Relaxed structures from a DFT study of an O vacancy near the interface of amorphous SiO2 on amorphous InGaZnO4

They can include metastable forms and reference structures, such as a clean host or a free molecule. Learned potentials proposed many of the starting structures, and made any amorphous part.

A reaction's end (Ga20HIn20O149Si35Zn20, charge +1), relaxed in r2SCAN:
245
Lattice="11 0 0 0 11 0 0 0 26.3236" pbc="T T T"
Si 9.354 10.098 0.099
O 4.775 10.293 0.072
O 7.659 9.98 0.169
O 6.753 1.902 0.416
O 9.797 0.557 0.494
O 1.576 7.482 0.526
Zn 8.867 2.153 0.6
O 4.679 3.754 0.593
Zn 0.486 5.788 0.551
Ga 6.308 0.162 0.728
O 2.193 2.502 0.74
O 2.131 10.421 0.838
In 5.428 5.807 0.92
O 9.582 6.028 0.979
O 6.66 7.483 1.146
O 10.038 9.033 1.15
In 8.656 7.573 1.871
Ga 0.94 8.729 1.895
Zn 3.037 3.873 1.978
In 1.94 1.006 2.208
O 9.079 3.278 2.155
O 1.109 4.746 2.17
O 6.067 10.785 2.491
O 4.314 5.424 2.678
Zn 4.635 9.377 2.688
Ga 10.733 3.625 2.824
O 2.732 8.455 2.846
O 10.982 7.498 3.099
O 6.005 2.84 3.162
O 0.745 10.233 3.179
O 0.48 2.027 3.308
Zn 7.869 2.517 3.404
O 3.533 10.919 3.373
O 3.16 2.524 3.462
O 8.175 8.528 3.649
Ga 5.573 4.518 3.758
Zn 0.861 5.932 3.843
Zn 3.675 6.994 3.772
Zn 7.474 10.294 3.8
O 7.03 5.644 3.868
In 5.06 1.203 4.032
O 8.569 0.874 4.154
Ga 2.271 9.821 4.173
O 5.141 8.237 4.275
O 10.409 4.572 4.451
In 10.654 0.601 4.604
Zn 6.858 7.42 4.825
In 9.977 8.187 4.799
O 2.414 6.139 4.965
Ga 2.544 2.169 5.184
In 8.449 4.941 5.287
O 6.266 10.89 5.268
O 1.72 0.524 5.449
O 4.802 4.561 5.429
O 7.339 3.174 5.553
O 2.574 9.004 5.75
O 8.607 6.937 5.848
O 10.08 9.96 5.768
O 4.227 1.822 5.941
Zn 5.1 9.369 5.949
O 10.17 1.884 6.228
Zn 10.898 3.683 6.229
Ga 3.177 4.944 6.245
O 0.212 7.11 6.187
In 7.979 1.196 6.269
O 1.874 3.558 6.253
Ga 1.946 7.51 6.624
Ga 5.695 3.475 6.685
O 6.192 7.956 6.934
O 9.453 4.748 7.236
In 2.07 10.463 7.323
O 3.236 6.397 7.416
O 6.19 1.809 7.506
Ga 9.95 6.632 7.495
O 4.252 10.13 7.557
Ga 4.556 0.96 7.727
Zn 9.898 9.897 7.694
O 6.521 4.852 7.761
O 7.904 10.626 7.822
O 4.043 3.906 7.861
Zn 5.255 6.565 8
Ga 7.424 8.783 8.02
Zn 10.523 1.685 8.226
O 8.634 2.159 8.322
O 9.164 8.158 8.274
O 1.73 8.538 8.302
O 2.798 1.285 8.38
O 0.329 10.936 8.413
Ga 8.038 3.948 8.511
Ga 2.508 3.1 8.563
O 0.279 6.146 8.789
O 0.667 3.228 8.852
Ga 7.093 1.126 9.133
O 5.174 0.619 9.606
In 2.236 6.779 9.566
O 4.373 7.46 9.618
Zn 5.211 4.061 9.663
Ga 10.787 4.633 9.667
O 6.805 3.045 9.787
O 6.794 8.852 9.753
In 4.744 9.553 9.778
O 8.947 4.865 9.874
Zn 0.945 9.594 9.974
O 3.446 3.176 10.296
O 6.202 5.729 10.64
O 2.867 10.144 10.736
O 7.735 0.505 10.756
In 3.157 1.184 10.889
O 10.327 10.246 10.857
In 8.387 9.478 10.972
Zn 2.988 4.804 11.228
Ga 7.949 5.703 11.238
O 1.342 8.037 11.164
Ga 4.979 6.888 11.342
O 9.708 2.452 11.403
O 0.233 4.976 11.48
In 7.66 2.447 11.591
Ga 10.567 0.864 11.747
O 8.861 7.248 11.697
O 1.259 1.581 11.835
H 0.993 4.595 11.997
O 4.811 8.624 12.006
O 5.815 2.587 12.488
In 0.084 7.021 12.461
O 7.941 4.408 12.592
Zn 9.945 3.93 12.702
O 4.246 5.806 12.697
In 2.667 9.001 12.725
O 7.611 9.501 12.925
O 3.578 1.253 12.988
O 2.236 4.332 13.133
O 9.898 0.17 13.405
Si 5.071 1.553 13.54
O 2.04 7.009 13.525
Ga 5.757 9.262 13.519
O 5.912 0.159 13.554
Zn 8.452 7.87 13.608
O 10.299 8.5 13.717
O 1.317 10.223 13.716
Zn 7.904 0.232 13.796
In 1.808 2.213 13.806
O 10.156 5.647 13.759
Si 2.97 5.695 13.768
O 10.754 2.826 14.132
Si 10.793 9.985 14.137
O 8.142 2.127 14.26
In 6.609 3.728 14.287
O 6.512 7.678 14.271
O 4.064 9.274 14.472
O 5.137 2.388 14.893
Si 9.485 2.605 15.1
O 3.385 5.54 15.319
Si 9.672 5.558 15.285
O 6.255 5.296 15.441
O 8.519 6.71 15.479
O 8.984 4.101 15.582
Si 6.852 6.748 15.562
O 10.366 10.13 15.707
O 2.094 2.187 15.798
Si 4.01 9.798 16.028
O 10.932 5.765 16.228
O 5.404 10.604 16.235
O 9.784 1.63 16.333
O 2.719 10.692 16.339
O 7.911 10.845 16.486
Si 9.518 0.066 16.703
Si 3.545 5.116 16.89
O 6.441 7.48 16.927
Si 2.425 1.168 16.981
O 4.463 3.82 17.028
O 4.054 8.605 17.105
Si 6.496 0.219 17.24
O 6.302 1.819 17.399
O 2.056 4.886 17.506
Si 0.577 5.509 17.673
O 4.29 6.202 17.839
Si 5.09 7.593 17.821
O 3.728 1.521 17.904
Si 4.945 2.579 17.911
O 1.204 1.082 18.044
O 9.946 10.772 18.22
O 0.641 6.985 18.33
O 10.604 4.541 18.534
O 6.419 10.561 18.717
Si 10.976 0.755 19.017
O 10.082 2.066 19.347
O 5.643 8.112 19.263
O 5.324 3.11 19.401
O 2.637 8.089 19.68
Si 10.35 3.579 19.811
Si 1.179 7.39 19.781
Si 5.83 9.618 19.888
O 0.488 0.063 20.373
O 3.117 4.057 20.42
O 4.326 9.993 20.379
O 0.182 8.44 20.501
O 0.667 3.517 20.731
Si 4.696 3.874 20.661
O 9.116 4.13 20.728
O 1.312 6.046 20.657
O 5.27 5.382 20.866
Si 3.352 8.831 20.938
Si 1.781 4.585 21.131
O 6.72 9.744 21.227
Si 0.651 9.77 21.316
O 4.105 7.68 21.81
O 2.188 9.555 21.793
O 4.955 3.031 22.017
Si 5.057 6.407 22.1
Si 8.83 3.965 22.312
O 6.535 6.942 22.432
O 7.53 3.053 22.562
O 10.785 9.945 22.645
O 1.968 4.684 22.724
O 6.051 0.83 22.812
Si 6.724 10.356 22.753
O 8.947 8.059 22.855
Si 6.093 2.425 22.986
O 10.167 3.395 23.016
O 8.587 5.412 23.078
O 8.293 10.611 23.1
Si 7.904 6.899 23.243
O 4.421 5.558 23.36
Si 9.441 9.524 23.39
O 6.054 9.368 23.824
Si 2.969 5.048 23.92
O 5.759 2.839 24.524
Si 10.599 3.422 24.581
O 2.392 6.335 24.738
O 0.772 2.341 24.83
O 3.011 3.691 24.821
O 7.625 6.96 24.85
O 9.75 9.496 24.971
O 3.014 0.912 25.145
O 2.847 9.083 25.087
O 10.936 4.918 25.162
O 9.165 3.16 25.335
Si 2.278 2.363 25.444
In 8.733 5.261 25.619
In 6.202 8.465 25.628
Si 2.776 7.571 25.715
Si 3.174 10.466 25.91
Si 5.965 3.208 26.085
O 4.33 7.287 26.194
O 6.889 4.557 26.271

A reaction's end (Ga20HIn20O149Si35Zn20, charge +1), relaxed in r2SCAN:
245
Lattice="11 0 0 0 11 0 0 0 26.3236" pbc="T T T"
Si 9.327 10.106 0.105
O 4.751 10.303 0.089
O 7.633 9.986 0.187
O 6.724 1.905 0.417
O 9.773 0.572 0.469
O 1.56 7.492 0.53
Zn 8.842 2.167 0.601
O 4.651 3.769 0.584
Zn 0.466 5.8 0.565
Ga 6.285 0.169 0.748
O 2.167 2.528 0.74
O 2.101 10.437 0.846
In 5.407 5.814 0.927
O 9.562 6.045 0.983
O 6.639 7.491 1.154
O 10.016 9.056 1.169
In 8.636 7.589 1.877
Ga 0.923 8.75 1.896
Zn 3.015 3.89 1.986
In 1.917 1.033 2.211
O 9.05 3.276 2.162
O 1.084 4.766 2.193
O 6.056 10.796 2.515
O 4.302 5.429 2.689
Zn 4.628 9.392 2.709
Ga 10.694 3.651 2.839
O 2.724 8.473 2.849
O 10.968 7.524 3.104
O 5.984 2.847 3.171
O 0.727 10.254 3.188
O 0.454 2.051 3.314
Zn 7.851 2.541 3.441
O 3.522 10.945 3.366
O 3.15 2.537 3.46
O 8.146 8.546 3.654
Ga 5.555 4.52 3.785
Zn 3.672 7.003 3.757
Zn 7.448 10.312 3.84
O 7.012 5.646 3.904
Zn 0.824 5.952 3.868
In 5.05 1.214 4.062
O 8.538 0.889 4.192
Ga 2.263 9.85 4.161
O 5.131 8.242 4.296
O 10.347 4.61 4.452
In 10.627 0.633 4.619
Zn 6.84 7.425 4.835
In 9.944 8.227 4.788
O 2.403 6.192 4.984
Ga 2.535 2.201 5.181
O 6.235 10.891 5.316
O 1.7 0.558 5.446
O 4.771 4.576 5.443
In 8.386 4.954 5.376
O 7.293 3.167 5.571
O 2.626 9.058 5.741
O 10.083 9.985 5.786
O 8.586 6.973 5.868
O 4.202 1.812 5.976
Zn 5.074 9.344 5.993
O 0.197 7.155 6.147
O 10.139 1.918 6.24
O 1.825 3.597 6.182
Zn 10.871 3.717 6.207
In 7.947 1.226 6.318
Ga 3.146 4.966 6.276
Ga 1.944 7.542 6.524
Ga 5.632 3.511 6.758
O 6.153 7.946 7.02
O 9.485 4.79 7.27
In 2.061 10.529 7.303
O 3.17 6.455 7.447
Ga 9.951 6.681 7.47
O 6.167 1.858 7.596
O 4.247 10.123 7.62
O 6.577 4.894 7.691
Zn 9.896 9.953 7.716
Ga 4.58 0.945 7.762
O 3.958 3.975 7.805
O 7.896 10.65 7.87
Ga 7.426 8.797 8.036
Zn 5.307 6.457 8.105
Zn 10.517 1.762 8.231
O 1.661 8.636 8.234
O 8.618 2.202 8.346
O 9.178 8.194 8.283
O 0.33 0.017 8.413
O 2.827 1.294 8.437
Ga 2.537 3.116 8.568
Ga 7.974 3.972 8.574
O 0.33 6.197 8.739
O 0.702 3.285 8.848
Ga 7.108 1.187 9.241
In 2.21 6.957 9.429
Ga 10.757 4.705 9.611
O 5.181 0.604 9.679
O 4.341 7.394 9.696
O 6.806 8.839 9.785
In 4.775 9.504 9.793
O 6.875 3.054 9.911
O 8.924 4.941 9.866
Zn 0.94 9.624 9.95
O 3.373 3.171 10.367
Zn 5.239 3.763 10.541
H 2.877 5.601 10.553
O 6.145 5.654 10.705
O 2.889 10.077 10.734
O 7.782 0.535 10.847
In 3.17 1.114 10.848
O 10.334 10.252 10.814
In 8.395 9.484 11.005
O 1.365 8.024 11.119
O 9.802 2.488 11.349
O 0.414 4.985 11.326
Ga 7.939 5.716 11.258
Ga 4.918 6.782 11.436
Zn 2.237 4.289 11.474
Ga 10.595 0.86 11.715
O 8.858 7.255 11.7
O 1.299 1.59 11.826
In 7.795 2.456 11.792
O 4.822 8.535 12.066
O 5.696 2.571 12.248
In 0.152 6.908 12.375
Zn 10.408 3.867 12.596
O 7.786 4.476 12.623
In 2.697 8.962 12.725
O 3.596 1.144 12.957
O 4.516 5.649 12.952
O 7.626 9.463 12.971
O 9.946 0.091 13.34
Si 5.085 1.564 13.445
O 2.398 4.168 13.395
O 2.202 6.874 13.371
O 5.936 0.183 13.543
Zn 8.521 7.845 13.624
Ga 5.776 9.24 13.566
O 10.229 5.539 13.669
O 10.416 8.425 13.651
O 1.375 10.221 13.736
Zn 7.932 0.179 13.839
In 1.851 1.993 13.892
In 6.098 4.194 13.913
Si 3.089 5.592 13.853
O 8.191 2.08 14.031
O 10.827 2.707 14.094
Si 10.833 9.928 14.097
O 6.551 7.695 14.382
O 4.069 9.253 14.487
O 5.127 2.552 14.694
Si 9.461 2.558 14.963
Si 9.741 5.468 15.206
O 3.445 5.614 15.425
O 8.617 6.664 15.397
O 9.062 4.037 15.516
O 6.344 5.285 15.556
Si 6.957 6.734 15.631
O 10.34 10.055 15.653
O 2.139 2.024 15.865
Si 4.039 9.716 16.063
O 9.736 1.569 16.204
O 0.003 5.708 16.155
O 5.385 10.605 16.221
O 7.889 10.796 16.423
O 2.725 10.536 16.479
Si 9.501 0.027 16.633
O 4.409 3.743 17.028
Si 3.59 5.11 16.972
O 6.628 7.42 17.045
Si 2.452 1.038 17.076
O 4.206 8.485 17.08
Si 6.498 0.193 17.219
O 6.298 1.789 17.378
O 2.089 4.936 17.574
Si 0.579 5.51 17.642
Si 4.95 2.535 17.927
O 4.428 6.123 17.925
Si 5.229 7.516 17.872
O 3.762 1.436 17.966
O 1.223 1.002 18.125
O 9.918 10.768 18.158
O 0.584 6.995 18.289
O 10.6 4.539 18.496
O 6.444 10.52 18.69
Si 10.92 0.728 19.014
O 10.057 2.07 19.293
O 5.705 8.082 19.32
O 5.338 3.098 19.402
O 2.606 8.097 19.62
Si 1.155 7.381 19.736
Si 10.339 3.577 19.773
Si 5.848 9.613 19.889
O 4.325 9.979 20.321
O 0.333 0.035 20.401
O 3.115 4.017 20.421
O 0.163 8.405 20.498
O 1.325 6.024 20.586
O 0.656 3.505 20.696
Si 4.697 3.861 20.66
O 9.115 4.128 20.705
O 5.255 5.375 20.857
Si 3.33 8.833 20.877
Si 1.773 4.57 21.102
O 6.712 9.786 21.236
Si 0.611 9.741 21.314
O 2.174 9.582 21.723
O 4.065 7.679 21.762
O 4.96 3.026 22.019
Si 5.023 6.414 22.076
Si 8.825 3.974 22.291
O 6.495 6.958 22.423
O 7.536 3.047 22.545
O 1.936 4.706 22.697
O 10.803 9.872 22.684
Si 6.732 10.373 22.77
O 6.055 0.841 22.859
O 8.908 8.055 22.858
Si 6.101 2.439 22.996
O 10.163 3.421 23.01
O 8.554 5.418 23.048
O 8.31 10.618 23.096
Si 7.863 6.894 23.235
O 4.384 5.572 23.338
Si 9.429 9.505 23.404
O 6.068 9.373 23.832
Si 2.933 5.063 23.901
O 5.768 2.886 24.524
Si 10.577 3.436 24.58
O 2.365 6.35 24.729
O 0.747 2.352 24.831
O 2.981 3.704 24.802
O 7.582 6.942 24.844
O 9.711 9.47 24.988
O 2.829 9.097 25.095
O 2.994 0.927 25.158
O 10.914 4.928 25.173
O 9.139 3.171 25.327
Si 2.254 2.38 25.444
In 8.711 5.269 25.627
In 6.184 8.469 25.636
Si 2.756 7.58 25.713
Si 3.152 10.479 25.922
Si 5.949 3.221 26.095
O 4.31 7.289 26.189
O 6.882 4.56 26.315

A reaction's end (Ga20HIn20O149Si35Zn20, charge +1), relaxed in r2SCAN:
245
Lattice="11 0 0 0 11 0 0 0 26.3236" pbc="T T T"
Si 9.331 10.118 0.084
O 4.736 10.311 0.149
O 7.637 10 0.186
O 9.777 0.593 0.392
O 6.741 1.924 0.411
Zn 0.493 5.808 0.517
O 1.594 7.498 0.531
Zn 8.854 2.183 0.615
O 4.664 3.782 0.579
Ga 6.299 0.193 0.728
O 2.212 2.512 0.755
O 2.078 10.434 0.847
In 5.46 5.825 0.902
O 9.595 6.067 0.959
O 6.71 7.489 1.155
O 10.05 9.107 1.164
In 8.716 7.609 1.903
Ga 0.969 8.81 1.866
Zn 3.062 3.916 1.977
O 1.105 4.755 2.129
In 1.959 1.041 2.234
O 9.099 3.285 2.171
O 6.106 10.859 2.505
O 4.388 5.462 2.671
Zn 4.66 9.459 2.655
Ga 10.741 3.655 2.845
O 2.748 8.531 2.824
O 10.975 7.562 3.06
O 6.055 2.927 3.158
O 0.778 10.281 3.225
O 0.531 2.08 3.347
O 3.559 10.992 3.382
O 3.214 2.602 3.492
Zn 7.921 2.593 3.494
Zn 3.727 7.066 3.687
O 8.239 8.597 3.676
Ga 5.638 4.596 3.785
Zn 0.824 5.974 3.756
Zn 7.522 10.365 3.803
In 5.116 1.282 4.011
O 7.092 5.712 3.969
O 8.64 0.912 4.193
O 5.165 8.316 4.225
Ga 2.321 9.85 4.185
O 10.419 4.609 4.477
In 10.716 0.663 4.654
O 2.435 6.121 4.739
Zn 6.929 7.52 4.797
In 10.073 8.258 4.808
Ga 2.633 2.224 5.208
O 6.302 10.98 5.259
O 1.806 0.601 5.48
O 7.392 3.175 5.524
O 4.85 4.659 5.468
In 8.445 4.997 5.461
O 2.664 9.068 5.781
O 10.226 10.003 5.813
O 8.778 6.99 5.893
Zn 5.151 9.461 5.91
O 4.338 1.946 5.971
Ga 3.135 5.05 6.034
Zn 10.959 3.751 6.24
O 0.361 7.21 6.202
In 8.034 1.247 6.303
O 10.23 1.95 6.277
O 1.976 3.602 6.332
Ga 5.702 3.499 6.719
Ga 2.031 7.635 6.765
O 6.37 8.067 6.753
O 9.629 4.835 7.338
O 3.293 6.381 7.296
In 2.173 10.565 7.338
O 6.74 4.936 7.521
Zn 5.382 6.492 7.532
Ga 10.075 6.743 7.488
O 6.291 1.861 7.571
O 4.352 10.228 7.555
Zn 9.972 10 7.734
Ga 4.649 1.045 7.761
O 8.02 10.697 7.813
O 4.245 3.919 8.029
Ga 7.517 8.858 7.977
Zn 10.592 1.785 8.267
O 9.259 8.236 8.299
O 0.438 0.025 8.414
O 2.885 1.381 8.39
O 8.697 2.266 8.399
O 1.939 8.629 8.401
Ga 2.562 3.209 8.497
Ga 8.052 4.034 8.582
O 0.474 6.29 8.808
O 0.715 3.354 8.851
O 4.768 7.589 9.09
Ga 7.169 1.283 9.239
Ga 10.761 4.803 9.603
O 5.21 0.702 9.666
In 2.373 6.911 9.733
H 5.45 7.194 9.681
O 6.891 8.987 9.714
In 4.833 9.596 9.764
O 6.824 3.185 9.863
Zn 5.114 4.07 9.896
O 8.903 5.063 9.881
Zn 1.007 9.707 9.987
O 3.272 3.308 10.363
O 5.952 5.848 10.674
O 2.955 10.182 10.712
O 7.786 0.609 10.847
In 3.312 1.225 10.838
O 10.348 10.38 10.755
In 8.445 9.532 10.997
Ga 7.78 5.804 11.241
O 1.315 8.166 11.23
O 0.43 5.015 11.333
O 9.711 2.587 11.365
Zn 1.892 3.763 11.621
Ga 4.416 6.524 11.568
Ga 10.533 0.972 11.7
O 8.82 7.276 11.692
O 1.276 1.737 11.792
In 7.666 2.549 11.773
O 4.694 8.403 11.998
O 5.627 2.453 12.288
In 0.141 6.914 12.411
Zn 10.285 3.929 12.629
O 7.626 4.545 12.592
In 2.658 9.031 12.737
O 7.564 9.438 12.907
O 3.514 1.077 12.978
O 4.392 5.48 13.129
O 9.857 0.105 13.277
O 2.131 6.793 13.394
Si 5.018 1.476 13.48
O 2.22 4.056 13.511
Ga 5.708 9.131 13.482
O 5.836 0.07 13.558
Zn 8.475 7.838 13.609
O 10.376 8.461 13.641
Zn 7.825 0.183 13.745
O 10.159 5.558 13.683
O 1.299 10.341 13.721
In 5.96 4.107 13.916
Si 2.924 5.471 13.943
In 1.755 1.844 13.97
O 8.097 2.077 14.02
O 10.736 2.656 14.072
Si 10.756 9.976 14.068
O 6.512 7.653 14.351
O 4.003 9.191 14.469
O 5.044 2.441 14.747
Si 9.372 2.538 14.953
Si 9.676 5.459 15.225
O 8.558 6.654 15.414
O 8.998 4.025 15.499
O 6.289 5.232 15.533
O 3.272 5.561 15.514
Si 6.889 6.684 15.608
O 10.284 10.097 15.625
O 2.034 1.976 15.936
Si 3.983 9.655 16.051
O 9.635 1.574 16.217
O 10.948 5.672 16.172
O 5.322 10.539 16.235
O 7.826 10.757 16.424
O 2.672 10.488 16.459
Si 9.425 0.025 16.629
Si 3.488 5.053 17.04
O 6.539 7.367 17.02
Si 2.4 0.968 17.112
O 4.323 3.694 17.062
O 4.122 8.415 17.061
Si 6.438 0.148 17.216
O 6.238 1.745 17.372
O 1.999 4.872 17.673
Si 0.5 5.476 17.671
Si 4.893 2.481 17.936
Si 5.154 7.464 17.865
O 3.72 1.367 17.985
O 4.35 6.074 17.965
O 9.854 10.745 18.149
O 1.196 0.899 18.184
O 0.515 6.967 18.305
O 10.497 4.523 18.512
O 6.407 10.49 18.695
Si 10.858 0.677 19.03
O 10.023 2.037 19.295
O 5.647 8.05 19.302
O 5.296 3.044 19.408
O 2.555 8.078 19.61
Si 1.111 7.351 19.743
Si 10.289 3.543 19.782
Si 5.805 9.576 19.881
O 4.285 9.953 20.312
O 3.084 3.974 20.444
O 0.231 10.991 20.432
O 0.121 8.364 20.521
O 1.307 6 20.594
O 0.616 3.49 20.692
Si 4.668 3.825 20.661
O 9.068 4.079 20.723
O 5.226 5.342 20.839
Si 3.291 8.807 20.865
Si 1.741 4.543 21.109
O 6.665 9.739 21.235
Si 0.57 9.703 21.329
O 4.033 7.65 21.744
O 2.141 9.562 21.714
O 4.948 3.003 22.024
Si 4.997 6.388 22.053
Si 8.804 3.932 22.31
O 6.471 6.929 22.401
O 7.525 2.999 22.579
O 1.907 4.686 22.708
O 10.794 9.825 22.719
O 8.884 8.019 22.834
Si 6.705 10.34 22.761
O 6.029 0.807 22.855
Si 6.078 2.404 23.001
O 10.153 3.39 23.017
O 8.529 5.383 23.052
O 8.287 10.58 23.073
Si 7.837 6.862 23.214
O 4.367 5.546 23.318
Si 9.4 9.463 23.397
O 6.048 9.356 23.844
Si 2.922 5.048 23.898
O 5.736 2.85 24.527
Si 10.583 3.435 24.582
O 2.385 6.342 24.738
O 2.98 3.695 24.807
O 7.566 6.925 24.824
O 0.75 2.352 24.86
O 9.662 9.417 24.985
O 10.927 4.939 25.137
O 2.849 9.096 25.1
O 2.994 0.915 25.162
O 9.152 3.191 25.344
Si 2.262 2.371 25.456
In 8.728 5.286 25.616
In 6.228 8.463 25.645
Si 2.787 7.576 25.713
Si 3.149 10.475 25.933
Si 5.951 3.224 26.083
O 4.345 7.297 26.186
O 6.893 4.56 26.275

A reaction's end (Ga20HIn20O149Si35Zn20, charge +1), relaxed in HSE06:
245
Lattice="11 0 0 0 11 0 0 0 26.3236" pbc="T T T"
O 4.769 10.301 0.02
Si 9.321 10.081 0.088
O 7.632 9.954 0.195
O 9.767 0.548 0.413
O 6.722 1.884 0.419
O 1.562 7.485 0.521
Zn 8.846 2.147 0.561
O 4.662 3.745 0.567
Zn 0.437 5.801 0.573
Ga 6.279 0.143 0.727
O 2.176 2.497 0.727
O 2.144 10.439 0.821
In 5.396 5.784 0.903
O 9.528 6.045 0.971
O 6.629 7.456 1.114
O 10.015 9.046 1.159
In 8.609 7.611 1.811
Ga 0.933 8.722 1.897
Zn 2.997 3.863 1.972
In 1.905 1.002 2.195
O 9.052 3.208 2.165
O 1.044 4.724 2.189
O 6.04 10.762 2.491
O 4.311 5.391 2.672
Zn 4.612 9.371 2.732
O 2.74 8.455 2.841
Ga 10.685 3.595 2.851
O 10.997 7.489 3.089
O 0.751 10.246 3.124
O 5.981 2.795 3.218
O 0.439 1.996 3.313
Zn 7.847 2.46 3.419
O 3.504 10.935 3.359
O 3.12 2.538 3.461
O 8.158 8.538 3.608
Zn 3.663 6.97 3.743
Ga 5.52 4.469 3.797
O 6.997 5.555 3.898
Zn 0.801 5.894 3.872
Zn 7.403 10.283 3.858
In 5.031 1.166 4.05
Ga 2.241 9.832 4.148
O 8.534 0.832 4.244
O 5.139 8.19 4.298
O 10.348 4.511 4.491
In 10.625 0.607 4.64
Zn 6.845 7.365 4.745
In 9.927 8.153 4.746
O 2.406 6.137 4.957
Ga 2.549 2.194 5.179
O 6.163 10.847 5.301
O 1.714 0.56 5.413
In 8.39 4.919 5.356
O 4.739 4.551 5.469
O 7.272 3.153 5.633
O 2.623 9.013 5.71
O 10.479 9.836 5.708
O 8.536 6.947 5.794
O 4.231 1.838 5.939
Zn 5.061 9.264 6.023
O 0.145 7.005 6.087
O 10.097 1.855 6.301
O 1.865 3.541 6.306
Zn 10.852 3.649 6.295
Ga 3.147 4.978 6.315
In 7.918 1.234 6.355
Ga 1.86 7.51 6.451
Ga 5.636 3.503 6.756
O 6.175 7.948 7.107
In 1.982 10.498 7.247
O 9.431 4.784 7.273
O 2.919 6.379 7.475
Ga 9.962 6.626 7.483
O 8.148 10.538 7.534
O 6.109 1.809 7.629
Zn 10.024 9.818 7.593
O 4.222 10.098 7.628
Ga 4.499 0.921 7.676
O 6.568 4.886 7.71
O 3.989 3.903 7.92
Ga 7.5 8.867 7.958
O 1.499 8.65 8.122
O 2.748 1.245 8.239
Zn 10.35 1.661 8.326
O 9.191 8.121 8.256
O 8.48 2.23 8.447
Ga 2.379 3.02 8.413
O 0.296 10.988 8.45
Zn 5.735 6.58 8.457
Ga 7.966 4.025 8.594
O 0.558 3.243 8.783
O 0.315 6.165 8.78
In 2.14 7.084 9.337
Ga 6.828 1.463 9.386
O 5.034 0.669 9.712
Ga 10.762 4.675 9.657
O 4.202 7.491 9.658
O 6.828 9.134 9.676
In 4.734 9.535 9.768
O 6.629 3.286 9.936
Zn 4.848 4.029 9.865
O 8.941 4.901 9.918
Zn 0.898 9.737 10.013
O 3.108 3.064 10.246
O 6.387 6.263 10.43
H 3.925 5.334 10.61
O 7.668 0.74 10.843
O 2.843 10.127 10.762
O 10.309 10.43 10.893
In 3.247 1.12 10.956
In 8.35 9.737 10.956
O 1.364 8.025 11.075
Ga 7.988 5.871 11.224
O 0.519 4.98 11.325
Ga 4.847 6.69 11.357
O 9.758 2.564 11.452
Zn 1.998 3.775 11.612
O 9.031 7.295 11.704
In 7.719 2.653 11.806
Ga 10.599 0.98 11.882
O 1.319 1.741 11.952
O 4.785 8.496 12.053
O 5.703 2.518 12.347
In 0.154 6.932 12.364
O 7.624 4.641 12.56
Zn 10.405 3.921 12.666
In 2.724 8.938 12.741
O 7.62 9.521 12.88
O 4.566 5.699 13.028
O 3.601 1.14 13.052
O 2.215 6.856 13.333
O 9.959 0.11 13.439
O 2.457 4.142 13.446
Si 5.111 1.548 13.535
Ga 5.778 9.213 13.529
O 5.931 0.15 13.647
Zn 8.553 7.922 13.57
O 10.247 5.555 13.684
O 10.454 8.435 13.7
O 1.394 10.213 13.721
Zn 7.915 0.226 13.859
In 5.987 4.219 13.898
Si 3.113 5.595 13.851
O 8.23 2.132 14.028
In 1.912 2.019 14.056
O 10.864 2.709 14.135
Si 10.867 9.93 14.148
O 6.657 7.757 14.375
O 4.093 9.23 14.503
O 5.111 2.55 14.771
Si 9.483 2.571 14.991
Si 9.767 5.49 15.229
O 3.434 5.613 15.435
O 8.659 6.679 15.423
O 9.111 4.053 15.543
O 6.377 5.316 15.508
Si 7.006 6.75 15.611
O 10.404 10.063 15.71
O 2.082 2.019 16.019
Si 4.072 9.701 16.074
O 9.745 1.572 16.224
O 0.041 5.729 16.161
O 5.409 10.586 16.265
O 7.916 10.803 16.428
O 2.766 10.539 16.484
Si 9.525 0.032 16.657
Si 3.601 5.113 16.98
O 6.646 7.427 17.023
O 4.402 3.736 17.056
O 4.217 8.468 17.085
Si 6.528 0.19 17.238
Si 2.476 0.995 17.17
O 6.314 1.783 17.395
O 2.106 4.96 17.597
Si 0.597 5.527 17.652
Si 4.969 2.532 17.943
O 4.462 6.117 17.918
Si 5.259 7.509 17.859
O 3.798 1.419 18.017
O 1.284 0.879 18.248
O 9.917 10.772 18.186
O 0.59 7.006 18.306
O 10.613 4.553 18.493
O 6.499 10.52 18.706
Si 10.922 0.699 19.066
O 10.101 2.074 19.276
O 5.739 8.079 19.303
O 5.365 3.103 19.409
O 2.622 8.12 19.613
Si 1.187 7.383 19.743
Si 10.353 3.582 19.759
Si 5.887 9.601 19.883
O 4.367 9.974 20.314
O 3.124 3.959 20.448
O 0.246 0.02 20.482
O 0.198 8.386 20.529
O 1.398 6.021 20.57
O 0.656 3.523 20.694
Si 4.709 3.843 20.669
O 9.118 4.109 20.687
O 5.229 5.368 20.856
Si 3.354 8.849 20.866
Si 1.792 4.561 21.101
O 6.747 9.762 21.23
Si 0.627 9.723 21.348
O 2.205 9.618 21.702
O 4.071 7.686 21.753
O 4.997 3.009 22.019
Si 5.011 6.411 22.068
Si 8.837 3.96 22.272
O 6.487 6.936 22.413
O 7.564 3.019 22.539
O 1.932 4.705 22.695
O 10.858 9.793 22.744
O 6.098 0.818 22.848
O 8.908 8.026 22.835
Si 6.779 10.354 22.754
Si 6.133 2.413 22.988
O 10.174 3.423 22.998
O 8.549 5.4 23.017
O 8.36 10.594 23.063
Si 7.861 6.872 23.21
O 4.37 5.576 23.329
Si 9.446 9.459 23.399
O 6.127 9.359 23.822
Si 2.927 5.06 23.897
O 5.794 2.852 24.516
Si 10.579 3.446 24.567
O 2.36 6.343 24.727
O 0.746 2.364 24.83
O 2.978 3.701 24.797
O 7.583 6.913 24.818
O 9.678 9.407 24.987
O 2.989 0.922 25.12
O 2.834 9.084 25.078
O 10.896 4.935 25.166
O 9.143 3.178 25.311
Si 2.256 2.37 25.428
In 8.702 5.261 25.614
In 6.181 8.444 25.61
Si 2.755 7.574 25.703
Si 3.165 10.477 25.886
Si 5.959 3.198 26.083
O 4.307 7.271 26.176
O 6.881 4.541 26.303
